Relaxed surfaces of K2PdSb2 (Cmcm)

Miller indices refer to the conventional cell with roughly a = 7.1 Å, b = 14.6 Å, c = 6.3 Å. A slab's termination, or an adsorbate's site, needn't be the most stable one. Unless it was free, the lattice is the bulk crystal's, which may come from another functional.

A (010) slab (8 K, 4 Pd and 8 Sb atoms), relaxed in r2SCAN:
20
Lattice="6.3593 0 0 0 7.0866 0 0 0 28.6468" pbc="T T F"
K 4.769 0 7.821
Sb 1.59 1.404 8.995
Sb 1.59 5.683 8.995
K 4.769 3.543 9.503
Pd 0.005 0 10.651
Pd 3.175 0 10.651
K 1.59 3.543 12.026
Sb 4.769 1.394 12.297
Sb 4.769 5.693 12.297
K 1.59 0 13.533
K 4.769 3.543 15.114
Sb 1.59 2.149 16.35
Sb 1.59 4.937 16.35
K 4.769 0 16.621
Pd 3.185 3.543 17.995
Pd 6.354 3.543 17.995
K 1.59 0 19.144
Sb 4.769 2.14 19.652
Sb 4.769 4.947 19.652
K 1.59 3.543 20.826

A (110) slab (12 K, 6 Pd and 12 Sb atoms), relaxed in r2SCAN:
30
Lattice="6.3593 0 0 0 8.1393 0 0 0 33.5113" pbc="T T F"
K 1.59 0.584 8.222
Sb 1.59 4.099 8.4
K 4.769 5.583 8.866
Sb 4.769 1.232 9.684
Pd 0.027 3.234 10.42
Pd 3.153 3.234 10.42
Sb 1.59 5.349 10.896
K 1.59 0.634 11.774
Sb 4.769 2.25 12.308
K 4.769 5.926 12.86
K 1.59 3.558 14.111
Sb 1.59 7.106 14.83
K 4.769 0.647 15.517
Sb 4.769 4.13 16.105
Pd 0 6.17 16.756
Pd 3.18 6.17 16.756
Sb 1.59 0.071 17.406
K 1.59 3.553 17.994
Sb 4.769 5.234 18.681
K 4.769 0.642 19.4
K 1.59 6.414 20.651
Sb 1.59 1.951 21.203
K 4.769 3.567 21.737
Sb 4.769 6.991 22.616
Pd 3.206 0.967 23.092
Pd 6.333 0.967 23.092
Sb 1.59 2.969 23.827
K 1.59 6.757 24.645
Sb 4.769 0.101 25.111
K 4.769 3.617 25.289

A (100) slab (12 K, 6 Pd and 12 Sb atoms), relaxed in r2SCAN:
30
Lattice="6.3593 0 0 0 14.6551 0 0 0 25.4529" pbc="T T F"
Sb 1.59 1.362 7.825
Sb 4.769 13.293 7.825
K 4.769 2.611 8.726
K 1.59 12.044 8.726
Pd 0 0 9.481
Pd 3.18 0 9.481
K 1.59 5.381 9.559
K 4.769 9.274 9.559
Sb 1.59 1.82 10.62
Sb 4.769 12.835 10.62
Sb 4.769 5.717 11.312
Sb 1.59 8.938 11.312
K 4.769 1.26 12.726
K 1.59 4.419 12.726
Pd 0 7.328 12.726
Pd 3.18 7.328 12.726
K 4.769 10.236 12.726
K 1.59 13.395 12.726
Sb 4.769 5.717 14.14
Sb 1.59 8.938 14.14
Sb 1.59 1.82 14.833
Sb 4.769 12.835 14.833
K 1.59 5.381 15.894
K 4.769 9.274 15.894
Pd 0 0 15.972
Pd 3.18 0 15.972
K 4.769 2.611 16.727
K 1.59 12.044 16.727
Sb 1.59 1.362 17.628
Sb 4.769 13.293 17.628

A (130) slab (12 K, 6 Pd and 12 Sb atoms), relaxed in r2SCAN with the first 13 atoms held:
30
Lattice="6.3593 0 0 0 12.9107 0 0 0 29.1096" pbc="T T F"
K 4.769 6.227 12.566
Sb 1.59 4.359 12.804
Sb 4.769 11.903 13.048
K 1.59 10.035 13.286
K 1.59 0.901 14.049
Sb 1.59 6.67 14.396
Pd 0 4.593 14.937
Pd 3.18 4.593 14.937
Sb 4.769 2.516 15.477
K 4.769 8.285 15.824
K 4.769 12.062 16.588
Sb 1.59 10.194 16.826
Sb 4.769 4.827 17.07
K 4.769 9.763 8.129
K 4.769 0.536 8.692
Sb 1.59 11.287 8.738
Sb 1.59 0.743 10.31
K 1.59 7.883 10.654
Pd 3.192 11.608 10.902
Pd 6.347 11.608 10.902
Sb 4.769 9.518 11.534
K 4.769 2.467 12.051
K 1.59 2.793 17.551
K 1.59 6.962 18.249
Sb 1.59 12.238 18.787
Pd 3.247 10.145 18.859
Pd 6.292 10.145 18.859
Sb 4.769 8.203 19.902
Sb 4.769 10.851 20.902
K 1.59 9.584 21.67
